Relaxed structures: amorphous SiO2/HfO2 with an oxide layer of 50% Nb and 50% Pm

Each slab has the added oxide between SiO2 below and HfO2 above. Learned potentials melted, quenched and relaxed it. DFT then relaxed only its middle, for up to 12 steps.

A slab (Hf24Nb4O112Pm4Si24), relaxed in r2SCAN:
168
Lattice="10.5 0 0 0 10.5 0 0 0 30" pbc="T T F"
O 3.696 0.195 5.452
O 1.957 2.213 5.49
O 0.95 10.071 5.539
O 6.264 9.827 5.653
O 7.103 7.134 5.826
O 8.821 9.131 5.835
Si 2.177 0.62 5.913
O 6.562 4.452 5.92
O 9.173 5.46 5.916
O 1.336 4.87 6.006
O 0.394 7.495 6.167
Si 5.102 0.3 6.309
O 3.919 3.954 6.265
Si 7.304 8.705 6.281
Si 10.387 9.056 6.323
O 5.554 1.892 6.429
Si 2.313 3.588 6.356
Si 7.601 5.665 6.363
Si 0.138 5.901 6.517
Si 5.445 3.518 6.723
O 2.238 0.575 7.521
O 4.855 10.169 7.793
O 2.057 3.175 7.904
O 6.982 8.707 7.894
O 10.259 9.547 7.866
O 7.612 5.646 7.985
O 0.058 5.784 8.132
O 5.776 3.847 8.313
Si 1.889 1.726 8.588
O 4.657 7.613 8.698
Si 5.565 8.991 8.659
O 2.011 7.195 8.937
O 0.335 1.472 8.985
Si 6.919 4.729 9.117
Si 10.296 10.442 9.195
Si 0.854 6.147 9.482
Si 3.359 7.61 9.701
O 8.826 0.17 9.907
O 2.818 1.659 9.899
O 8.08 3.855 9.9
O 1.805 4.922 10.129
O 5.902 9.588 10.095
O 0.645 9.584 10.249
O 6.218 5.57 10.297
O 3.162 9.068 10.391
O 10.322 6.698 10.552
O 3.548 6.642 10.983
Si 2.848 5.223 11.341
Si 1.827 9.322 11.325
Si 8.546 0.485 11.494
Si 3.004 1.371 11.47
Si 8.452 3.584 11.464
Si 5.629 10.226 11.534
O 4.265 4.4 11.632
O 4.535 0.9 11.688
O 8.857 2.066 11.798
Si 5.774 5.029 11.76
O 6.964 0.526 11.953
O 2.08 0.214 12.082
O 9.742 4.378 12.053
O 6.977 3.947 12.239
O 2.488 2.597 12.379
Pm 9.828 7.775 12.415
O 1.449 8.217 12.381
O 9.258 9.938 12.429
O 5.387 8.966 12.503
O 1.901 5.191 12.684
O 5.866 6.277 12.764
Si 0.349 4.795 13.206
Si 5.786 7.734 13.452
O 4.552 3.046 13.984
O 10.101 6.013 13.972
O 7.27 7.995 14.086
Nb 2.77 3.06 14.216
O 0.769 3.691 14.315
Pm 6.699 2.263 14.471
O 4.587 7.675 14.514
O 9.734 9.436 15.279
O 6.912 0.026 15.376
O 2.549 1.649 15.47
O 8.118 3.515 15.466
Nb 8.054 8.903 15.658
O 2.534 8.898 15.848
O 3.249 4.192 15.884
Si 3.909 8.109 15.89
Pm 9.455 5.114 16.126
O 5.333 1.941 16.357
Pm 1.023 10.348 16.39
O 1.059 6.356 16.5
O 8.321 7.245 16.658
O 3.859 6.747 16.822
O 4.973 8.881 16.859
O 0.916 3.846 17.132
Nb 2.379 5.374 17.12
Hf 5.905 0.192 17.25
Hf 3.556 2.349 17.195
O 7.664 9.488 17.485
O 1.823 1.438 18.119
O 4.123 0.748 18.249
O 0.117 9.568 18.374
O 2.941 3.846 18.562
O 9.497 4.219 18.631
O 6.815 1.247 18.703
O 6.493 4.027 18.714
O 6.339 6.714 18.692
Hf 4.543 7.696 18.734
O 9.764 1.71 18.756
Nb 0.735 2.977 18.808
Hf 8.011 7.888 18.758
O 2.59 6.424 18.853
O 9.857 6.979 18.9
Hf 7.979 2.904 19.217
O 2.994 9.017 19.151
Hf 1.149 8.07 19.35
O 5.754 9.212 19.309
Hf 2.847 0.385 20.019
O 8.313 9.469 20.115
Hf 9.949 0.165 20.188
O 0.99 4.213 20.264
Hf 6.293 5.27 20.266
Hf 9.718 5.499 20.33
Hf 6.51 0.177 20.376
Hf 2.982 5.093 20.424
O 1.187 1.588 20.585
O 4.498 6.733 20.609
O 4.633 4.178 20.692
O 8.028 6.746 20.681
O 1.061 9.517 20.711
O 4.6 1.038 20.779
O 8.155 1.48 20.812
O 8.073 4.199 20.753
O 1.005 6.702 20.846
O 2.833 0.313 22.42
O 6.338 0.314 22.42
O 9.837 0.313 22.421
O 2.841 5.564 22.42
O 6.343 5.563 22.416
O 9.838 5.562 22.419
O 2.842 2.841 22.62
O 6.344 2.842 22.617
O 9.841 2.841 22.618
O 2.841 8.092 22.614
O 6.34 8.091 22.611
O 9.841 8.091 22.614
Hf 1.09 1.729 22.905
Hf 4.593 1.731 22.904
Hf 8.091 1.729 22.906
Hf 1.091 6.98 22.901
Hf 4.59 6.98 22.899
Hf 8.091 6.979 22.899
Hf 2.842 4.315 24.006
Hf 6.344 4.318 24.004
Hf 9.841 4.315 24.006
Hf 2.839 9.567 24.004
Hf 6.339 9.564 24.003
Hf 9.839 9.565 24.004
O 1.088 0.361 24.378
O 4.588 0.362 24.376
O 8.089 0.362 24.381
O 1.09 3.169 24.434
O 4.595 3.171 24.431
O 8.092 3.172 24.431
O 1.092 5.61 24.375
O 4.593 5.612 24.373
O 8.091 5.614 24.377
O 1.09 8.42 24.426
O 4.591 8.419 24.427
O 8.088 8.421 24.423

A slab (Hf24Nb4O112Pm4Si24), relaxed in r2SCAN:
168
Lattice="10.5 0 0 0 10.5 0 0 0 30" pbc="T T F"
O 6.327 1.685 5.534
O 8.274 3.358 5.452
O 5.627 4.313 5.768
O 10.084 5.055 5.862
O 4.597 10.316 5.894
O 1.891 0.118 5.993
Si 6.782 3.162 6.024
O 0.167 2.249 6.167
Si 9.652 3.538 6.308
O 1.067 7.062 6.314
O 9.02 7.674 6.334
O 9.786 10.264 6.293
O 7.184 9.766 6.396
Si 5.993 0.391 6.462
O 3.271 8.268 6.534
O 3.303 5.57 6.609
Si 3.222 9.884 6.614
Si 0.534 0.724 6.696
Si 10.114 6.482 6.672
Si 8.67 9.215 6.824
Si 4.653 4.762 7.033
Si 2.508 6.942 7.026
O 6.888 3.154 7.652
O 4.352 3.371 7.87
O 9.363 3.619 7.892
O 5.704 0.952 7.985
O 5.41 5.811 7.999
O 3.261 10.345 8.166
O 0.81 0.624 8.326
O 9.987 6.098 8.264
O 8.748 9.251 8.446
Si 5.638 2.513 8.459
O 2.224 7.022 8.618
Si 9.175 4.836 8.93
O 6.569 7.898 8.944
Si 2.168 0.381 9.215
O 7.698 5.417 9.194
Si 6.348 6.304 9.199
Si 7.705 8.851 9.623
O 2.468 1.928 9.684
O 1.985 4.58 9.772
O 5.784 2.794 10.006
Si 1.939 6.206 9.978
O 9.692 4.259 10.315
O 6.981 10.085 10.399
Si 2.268 3.209 10.64
O 0.617 6.886 10.606
O 8.581 7.897 10.596
O 2.279 9.997 10.581
O 5.877 6.157 10.763
O 3.167 6.439 11.008
Si 10.009 7.787 11.367
Si 5.212 2.827 11.508
O 3.647 3.243 11.519
Si 9.918 3.279 11.577
O 4.666 9.736 11.64
O 9.224 1.861 11.663
O 1.041 3.101 11.699
Si 6.139 10.382 11.809
O 10.439 9.212 11.902
Si 3.07 9.815 12.036
O 5.732 1.458 12.161
O 5.922 4.019 12.346
Si 5.909 5.627 12.265
Si 3.145 6.77 12.579
O 9.629 6.882 12.665
O 9.279 4.177 12.79
O 2.89 8.342 12.76
Pm 9.26 0.15 13.026
O 7.151 9.932 12.957
O 4.663 6.278 13.12
O 2.607 0.324 13.192
Si 8.889 5.634 13.291
O 7.237 5.917 13.257
O 1.918 6.023 13.335
O 9.483 5.716 14.8
Nb 1.066 6.409 15.076
O 10.361 0.075 15.193
O 1.295 8.147 15.283
O 4.605 3.879 15.352
O 4.762 10.222 15.362
Pm 2.494 10.267 15.407
Pm 6.192 5.478 15.546
O 7.811 3.541 15.687
O 7.578 0.151 15.751
O 0.577 3.732 15.832
O 2.619 5.754 15.811
Pm 5.773 2.009 15.934
Hf 2.687 3.744 16.079
O 6.402 7.567 16.165
O 3.352 1.814 16.405
Nb 9.329 4.381 16.45
Hf 6.095 9.45 16.536
Nb 9.271 10.357 16.663
O 0.144 6.099 16.896
O 8.02 5.762 16.998
O 9.302 1.42 17.586
O 7.944 9.12 17.806
O 10.365 9.184 17.8
O 5.541 0.471 17.916
O 2.837 3.937 17.976
O 2.589 7.385 17.964
O 2.567 10.297 18.049
O 5.525 3.048 18.066
O 5.46 5.88 18.095
O 9.274 3.896 18.329
Hf 7.257 7.108 18.271
Hf 0.622 7.308 18.404
O 5.504 8.434 18.389
Hf 3.833 1.731 18.491
Nb 4.068 7.08 18.962
O 9.188 7.092 19.137
O 1.992 1.947 19.377
Hf 9.074 1.987 19.53
Hf 5.68 4.308 19.621
O 0.764 5.636 19.629
Hf 9.112 9.307 19.734
O 7.71 0.443 19.823
Hf 2.077 3.993 19.826
O 7.274 5.662 19.808
Hf 5.808 9.97 19.805
O 10.363 0.483 19.938
Hf 1.906 10.447 19.861
Hf 9.235 5.094 19.986
O 3.815 5.56 20
O 4.063 0.454 20.108
O 0.585 8.534 20.217
O 4.032 3.119 20.274
O 7.547 3.188 20.289
O 3.969 8.35 20.329
O 7.289 8.425 20.296
O 0.098 3.269 20.361
O 2.158 4.376 21.945
O 5.66 4.38 21.947
O 9.151 4.381 21.948
O 2.158 9.625 21.941
O 5.659 9.629 21.942
O 9.149 9.629 21.942
O 2.161 1.85 22.136
O 5.663 1.852 22.142
O 9.161 1.853 22.14
O 2.16 7.099 22.138
O 5.661 7.101 22.142
O 9.159 7.102 22.14
Hf 0.411 2.965 22.428
Hf 3.911 2.965 22.428
Hf 7.411 2.97 22.431
Hf 0.411 8.213 22.424
Hf 3.912 8.214 22.425
Hf 7.41 8.219 22.428
Hf 2.161 0.378 23.524
Hf 5.662 0.379 23.527
Hf 9.16 0.38 23.526
Hf 2.161 5.628 23.528
Hf 5.662 5.629 23.532
Hf 9.159 5.63 23.531
O 0.409 4.335 23.899
O 3.911 4.334 23.901
O 7.408 4.336 23.909
O 0.408 9.584 23.893
O 3.91 9.583 23.896
O 7.409 9.585 23.904
O 0.412 1.525 23.953
O 3.91 1.524 23.954
O 7.412 1.527 23.954
O 0.411 6.776 23.954
O 3.91 6.776 23.955
O 7.412 6.778 23.956

A slab (Hf24Nb4O112Pm4Si24), relaxed in r2SCAN:
168
Lattice="10.5 0 0 0 10.5 0 0 0 30" pbc="T T F"
O 10.432 10.447 5.312
O 2.629 0.649 5.413
O 0.204 5.222 5.41
O 7.85 9.579 5.436
O 2.8 4.302 5.53
O 0.784 2.546 5.591
O 5.471 4.987 5.642
O 8.093 5.905 5.601
O 6.049 7.687 5.795
O 9.876 7.841 5.764
O 5.212 10.276 5.809
Si 1.084 0.961 5.894
Si 1.238 4.073 5.992
Si 9.383 9.387 6.005
O 4.524 2.376 6.126
Si 6.55 6.152 6.109
Si 9.622 6.257 6.111
Si 4.257 4.004 6.225
Si 6.425 9.243 6.193
Si 4.026 0.804 6.282
O 1.032 0.646 7.482
O 1.184 4.244 7.604
O 9.28 9.691 7.611
O 6.723 6.075 7.703
O 9.85 6.064 7.73
O 3.598 0.367 7.815
O 4.113 4.438 7.783
O 6.734 9.429 7.796
Si 2.177 0.593 8.604
O 7.815 1.216 8.649
Si 0.467 5.274 8.623
Si 8.024 10.09 8.559
O 5.628 2.714 8.929
Si 4.776 4.048 9.188
O 1.697 6.122 9.226
Si 6.606 6.351 9.288
O 8.026 3.697 9.413
Si 7.112 2.398 9.498
O 1.786 9.824 9.576
O 2.289 1.771 9.71
O 5.759 7.639 9.8
O 10.214 4.686 9.906
O 5.73 5.127 9.861
O 8.053 6.256 9.989
O 8.259 9.587 10.056
O 3.708 3.73 10.333
Si 8.677 4.8 10.421
Si 2.053 6.281 10.791
Si 3.279 2.287 10.887
O 3.647 6.387 10.956
Si 4.696 7.637 11.037
O 3.785 8.967 10.965
Si 2.173 9.148 10.993
O 6.912 2.119 11.075
O 1.434 7.715 11.222
O 4.459 1.248 11.256
Si 8.255 10.024 11.606
O 1.435 5.101 11.719
O 9.267 0.779 11.911
Si 5.911 1.273 12.026
O 8.498 4.585 11.99
O 6.714 10.331 12.089
O 2.561 2.693 12.289
O 1.752 9.958 12.332
O 8.868 8.788 12.432
O 5.424 7.512 12.457
Si 1.442 3.804 12.673
O 0.098 2.925 12.843
Si 9.841 1.52 13.244
O 5.759 1.873 13.495
O 4.904 4.747 13.791
O 7.618 6.831 13.925
Si 1.294 9.715 13.877
O 0.255 0.469 14.113
Pm 8.102 4.31 14.127
O 1.916 4.48 14.081
O 8.624 2.028 14.174
Hf 5.508 6.587 14.168
O 0.422 8.308 14.188
Nb 8.814 8.257 14.261
Nb 3.672 3.746 14.86
O 2.554 9.661 14.886
O 3.828 7.175 14.986
O 7.897 9.617 14.952
O 2.693 2.019 15.103
Pm 6.83 1.183 15.387
O 9.927 4.553 15.545
Pm 0.953 6.307 15.485
O 4.959 2.83 15.862
O 6.453 5.702 15.881
O 9.208 7.287 15.993
Hf 3.638 8.622 16.28
O 3.018 4.655 16.384
O 7.633 3.198 16.473
O 4.609 0.049 16.601
O 5.841 8.362 16.636
Nb 3.183 1.338 16.754
O 2.015 7.582 17.02
Hf 7.419 7.033 17.057
Hf 9.405 3.671 17.248
O 2.165 10.341 17.466
O 1.496 2.3 17.602
O 6.899 0.703 17.668
O 9.444 1.635 17.74
Pm 5.851 4.236 17.676
O 8.371 5.389 17.998
O 3.944 2.578 18.057
O 10.46 9.284 18.192
Hf 2.335 4.082 18.33
O 0.461 4.804 18.352
O 7.811 8.616 18.45
Hf 5.797 9.697 18.353
O 3.994 8.371 18.527
Hf 0.548 0.672 18.588
O 6.091 6.501 18.639
Hf 1.821 8.393 18.849
O 4.006 5.013 18.983
Hf 7.927 1.551 19.165
O 4.425 0.314 19.389
O 10.47 7.251 19.351
O 6.224 2.736 19.479
O 8.923 3.398 19.52
Nb 9.209 8.681 19.674
Hf 9.454 5.368 19.808
Hf 4.553 6.715 19.835
O 9.396 0.159 19.935
Hf 4.392 2.053 20.041
O 2.422 6.889 20.017
O 1.637 10.211 20.047
O 2.462 3.096 20.08
O 6.895 10.424 20.091
O 8.327 6.965 20.51
O 5.486 8.336 21.392
O 0.255 5.161 21.526
O 5.409 5.579 21.52
O 0.224 8.538 21.664
O 0.412 1.614 21.795
O 5.624 1.67 21.812
O 2.89 5.173 21.814
O 2.812 8.635 21.755
O 2.829 1.517 21.901
Hf 1.989 3.381 22.042
Hf 6.816 10.33 22.048
O 8.084 4.874 22.104
Hf 1.783 6.836 22.061
Hf 1.701 10.332 22.125
Hf 7.025 6.7 22.232
O 8.06 8.726 22.275
O 8.135 1.242 22.7
Hf 6.937 3.179 23.19
Hf 4.299 8.608 23.169
Hf 9.663 5.059 23.288
Hf 4.419 5.309 23.323
Hf 9.721 8.401 23.326
Hf 4.351 1.422 23.422
Hf 9.896 1.722 23.421
O 3.575 3.386 23.492
O 0.66 3.385 23.568
O 0.469 6.811 23.63
O 5.648 7.138 23.606
O 5.594 10.145 23.618
O 8.529 6.752 23.749
O 3.156 6.926 23.659
O 3.045 10.268 23.731
O 0.068 10.296 23.774
O 8.747 3.331 24.13
O 6.107 4.665 24.11
O 5.877 2.112 24.43

A slab (Hf24Nb4O112Pm4Si24), relaxed in r2SCAN:
168
Lattice="10.5 0 0 0 10.5 0 0 0 30" pbc="T T F"
O 8.019 7.15 5.407
O 6.321 9.27 5.512
O 5.318 6.712 5.658
O 4.869 4.063 5.799
O 8.17 0.663 5.862
O 5.598 1.404 6.034
Si 6.573 7.713 5.985
O 0.346 6.641 6.054
O 3.066 2.214 6.212
Si 6.651 0.181 6.299
O 2.818 5.676 6.305
O 0.367 1.914 6.45
Si 4.449 5.534 6.399
Si 9.285 6.987 6.445
Si 4.62 2.615 6.532
O 8.524 3.012 6.631
Si 9.27 1.555 6.727
O 1.88 10.378 6.777
Si 1.857 1.486 7.009
Si 1.638 6.504 7.056
O 9.398 8.479 7.097
O 8.886 5.684 7.327
O 2.342 7.92 7.375
O 6.735 7.722 7.604
Si 8.494 4.187 7.744
O 6.513 10.289 7.897
O 4.791 5.529 7.994
Si 1.972 9.331 8.01
O 9.37 0.597 8.05
O 4.869 2.918 8.133
O 7.057 4.287 8.444
Si 9.541 9.507 8.353
O 1.124 5.967 8.522
O 2.27 1.735 8.597
Si 6.81 8.898 8.714
O 9.59 3.572 8.772
Si 5.484 4.293 8.789
O 0.569 9.319 8.847
O 3.149 9.835 9.002
O 8.332 9.031 9.354
Si 2.667 0.751 9.801
O 5.815 8.478 9.882
Si 1.525 5.438 10.042
O 2.489 4.122 10.156
Si 9.502 3.856 10.4
O 5.371 4.298 10.369
O 1.346 0.538 10.742
O 3.606 1.735 10.704
O 0.121 5.026 10.714
O 8.152 4.484 10.931
O 2.252 6.56 10.956
O 9.881 2.408 11.05
Si 2.946 3.102 11.355
Si 5.35 8.912 11.364
O 5.525 0.003 11.487
O 3.81 8.538 11.575
Si 0.568 1.582 11.735
Si 5.582 3.885 11.918
O 6.298 2.447 12.192
Pm 8.027 6.299 12.245
Si 2.672 7.55 12.171
O 1.669 2.655 12.25
O 4.004 3.747 12.389
O 6.325 8.148 12.42
O 1.314 8.452 12.409
Si 5.837 0.994 12.739
O 6.134 5.109 12.786
O 0.004 0.672 12.949
O 8.921 8.591 13.231
Nb 0.056 9.343 13.44
O 9.53 5.398 13.503
O 6.949 0.168 13.633
O 3.172 7.007 13.594
O 4.563 1.14 13.744
Nb 6.84 8.854 14.279
O 7.279 6.881 14.465
Pm 5.03 5.902 14.738
O 5.157 8.595 14.947
Si 9.572 4.981 15.013
O 0.732 9.142 15.104
O 5.633 3.596 15.397
O 0.547 4.489 15.445
O 8.446 3.858 15.472
Hf 4.535 1.702 15.606
O 3.022 3.046 15.675
Pm 2.869 8.567 15.793
O 7.86 8.664 15.912
O 0.182 1.771 15.98
O 9.393 6.242 16.096
Si 7.928 7.048 16.234
O 6.441 1.425 16.337
O 3.406 0.258 16.376
Nb 1.34 3.08 16.393
O 3.425 6.442 16.453
Nb 7.038 3.333 16.627
O 6.664 6.036 16.616
Pm 10.132 0.604 17.928
O 8.072 2.103 17.962
O 5.803 4.034 18.032
O 1.259 4.453 18.035
O 8.317 7.212 18.003
O 1.707 1.963 18.06
O 1.223 7.069 18.071
O 1.569 9.702 18.094
O 4.756 1.764 18.18
O 8.416 4.586 18.228
O 8.204 9.94 18.234
Hf 2.948 6.003 18.349
O 4.917 9.659 18.293
Hf 3.187 0.491 18.535
Hf 6.556 0.591 18.485
Hf 10.066 5.919 18.461
O 4.867 6.661 18.617
Hf 6.692 5.893 18.684
O 10.149 2.146 19.683
Hf 4.916 3.127 19.748
Hf 8.404 3.195 19.749
Hf 1.278 8.508 19.715
Hf 8.369 8.624 19.742
Hf 1.445 3.169 19.756
Hf 4.87 8.352 19.819
O 3.228 4.552 19.886
O 10.018 7.315 19.895
O 2.969 7.357 19.889
O 6.641 2.011 19.997
O 3.138 2.014 20.086
O 10.193 4.667 20.144
O 6.746 7.389 20.067
O 10.152 9.837 20.148
O 3.132 9.818 20.22
O 6.611 9.881 20.224
O 6.654 4.585 20.28
O 1.397 3.474 21.864
O 4.893 3.476 21.867
O 8.402 3.478 21.867
O 1.393 8.725 21.859
O 4.903 8.726 21.86
O 8.397 8.728 21.86
O 1.401 0.754 22.048
O 4.896 0.754 22.053
O 8.399 0.753 22.053
O 1.399 6 22.057
O 4.898 6.002 22.055
O 8.396 6.003 22.055
Hf 3.147 4.883 22.35
Hf 6.646 4.886 22.347
Hf 10.147 4.884 22.35
Hf 3.147 10.136 22.338
Hf 6.647 10.137 22.341
Hf 10.149 10.134 22.34
Hf 1.4 2.218 23.446
Hf 4.897 2.219 23.448
Hf 8.4 2.219 23.446
Hf 1.397 7.469 23.444
Hf 4.898 7.471 23.444
Hf 8.397 7.474 23.445
O 3.143 3.51 23.823
O 6.648 3.512 23.818
O 10.152 3.512 23.824
O 3.145 8.76 23.806
O 6.649 8.766 23.816
O 10.147 8.764 23.815
O 3.147 1.066 23.873
O 6.647 1.072 23.869
O 10.151 1.069 23.866
O 3.15 6.32 23.876
O 6.646 6.323 23.873
O 10.146 6.322 23.872

A slab (Hf24Nb4O112Pm4Si24), relaxed in r2SCAN:
168
Lattice="10.5 0 0 0 10.5 0 0 0 30" pbc="T T F"
O 5.676 0.878 5.375
O 5.989 3.707 5.507
O 4.788 8.552 5.591
O 7.83 5.786 5.783
O 5.156 6.067 6.138
O -0.001 6.681 6.23
Si 5.198 10.013 6.194
Si 5.959 2.256 6.257
Si 6.423 5.077 6.283
O 2.629 6.923 6.27
Si 4.192 7.309 6.497
O 1.403 4.589 6.647
Si 8.938 6.659 6.638
O 8.448 8.192 6.631
O 2.158 2.069 6.652
O 8.978 0.225 6.865
O 7.445 2.252 6.881
O 3.774 10.405 6.863
Si 1.363 6.176 6.97
O 10.113 2.678 7.173
O 6.44 9.789 7.215
Si 1.163 3.161 7.333
Si 3.377 1.341 7.447
O 4.737 2.256 7.357
Si 8.029 9.513 7.423
Si 8.837 1.728 7.478
O 6.666 4.734 7.877
O 8.926 6.031 8.148
O 4.245 7.67 8.095
O 1.363 6.406 8.598
O 6.693 7.176 8.718
Si 7.486 5.762 8.832
O 2.813 1.052 8.945
O 1.645 3.34 8.889
O 8.263 9.516 9.034
O 8.643 1.626 9.085
Si 5.213 7.354 9.335
Si 2.597 2.408 9.856
O 4.854 5.903 10.017
O 3.891 3.362 10.135
Si 1.344 6.43 10.193
O 7.767 5.414 10.365
O 4.943 8.553 10.35
O 10.387 5.91 10.602
Si 8.351 9.349 10.634
Si 8.857 1.621 10.672
Si 3.923 4.848 10.824
O 2.398 5.385 10.798
O 1.606 7.846 10.964
O 9.364 0.094 11.085
O 9.83 2.87 11.099
Si 8.933 6.193 11.203
O 8.686 7.813 11.154
O 2.12 1.818 11.307
O 6.965 9.81 11.265
O 7.513 1.94 11.544
Si 5.464 9.367 11.668
O 4.566 0.231 11.911
O 4.303 4.689 12.376
Si 9.738 3.731 12.487
O 8.998 5.213 12.521
Si 1.651 8.212 12.563
Nb 2.917 0.86 12.755
O 5.561 8.379 12.905
O 2.802 9.292 12.917
O 0.774 3.969 12.956
Si 7.517 2.09 13.161
O 0.217 8.524 13.171
O 2.288 6.899 13.404
O 8.966 2.773 13.552
O 6.343 3.011 13.686
O 7.563 0.617 13.894
O 1.5 0.64 14.021
O 3.711 2.049 13.971
Nb 1.449 5.306 14.09
Hf 4.681 3.956 14.162
Pm 4.345 8.006 14.639
Pm 9.995 9.88 14.73
O 5.27 5.84 14.932
O 2.773 4.537 15.011
O 0.054 5.819 15.103
O 5.191 10.196 15.118
Si 6.733 0.085 15.241
O 7.768 9.483 15.827
Pm 2.844 0.754 16.09
O 5.277 3.633 16.183
O 6.849 1.374 16.25
O 0.013 8.109 16.351
O 3.2 8.976 16.432
O 0.66 0.013 16.609
Hf 6.077 5.638 16.734
O 7.856 6.53 16.673
Si 6.338 2.693 16.946
Hf 9.758 6.177 16.977
O 7.513 3.812 17.203
O 0.305 4.352 17.225
O 5.323 7.423 17.342
O 3.306 2.418 17.456
Nb 0.541 9.114 17.907
Pm 7.449 8.657 18.049
Hf 3.846 8.677 18.286
O 5.934 2.36 18.509
O 9.663 7.549 18.528
O 2.328 10.235 18.544
O 5.46 4.942 18.638
O 1.891 7.764 18.571
O 5.497 9.93 18.588
O 9.404 10.057 18.574
O 2.247 4.96 18.854
O 9.17 5.086 18.866
Hf 3.788 3.488 18.968
Nb 0.494 3.868 18.985
O 9.535 2.503 19.286
Hf 7.708 3.522 19.273
O 1.7 2.516 19.564
O 7.309 7.214 19.911
O 4.047 7.34 19.938
Hf 5.703 0.705 20.182
Hf 2.364 0.737 20.294
Hf 9.106 0.659 20.26
O 4.092 1.997 20.291
Hf 5.622 6.122 20.311
Hf 2.175 6.435 20.264
Hf 9.272 6.514 20.339
O 7.408 1.932 20.451
O 0.396 4.867 20.682
O 7.473 9.976 20.661
O 0.483 10.45 20.733
O 3.971 4.847 20.795
O 7.341 4.772 20.766
O 0.482 7.396 20.759
O 3.976 10.027 20.765
O 2.202 0.736 22.392
O 5.702 0.739 22.392
O 9.195 0.741 22.393
O 2.203 5.986 22.391
O 5.701 5.989 22.391
O 9.194 5.99 22.392
O 2.207 3.46 22.583
O 5.707 3.462 22.589
O 9.206 3.464 22.589
O 2.208 8.71 22.584
O 5.708 8.713 22.589
O 9.206 8.714 22.589
Hf 0.457 4.576 22.875
Hf 3.957 4.577 22.875
Hf 7.455 4.58 22.878
Hf 0.457 9.826 22.876
Hf 3.958 9.827 22.877
Hf 7.456 9.83 22.88
Hf 2.207 1.991 23.975
Hf 5.707 1.992 23.978
Hf 9.206 1.994 23.978
Hf 2.207 7.24 23.974
Hf 5.707 7.24 23.977
Hf 9.206 7.243 23.977
O 0.453 0.697 24.345
O 3.957 0.697 24.348
O 0.453 5.947 24.343
O 3.956 5.946 24.347
O 7.452 0.701 24.353
O 0.459 3.138 24.402
O 3.955 3.139 24.402
O 7.458 3.142 24.404
O 7.452 5.95 24.35
O 0.459 8.388 24.401
O 3.956 8.388 24.403
O 7.458 8.391 24.404
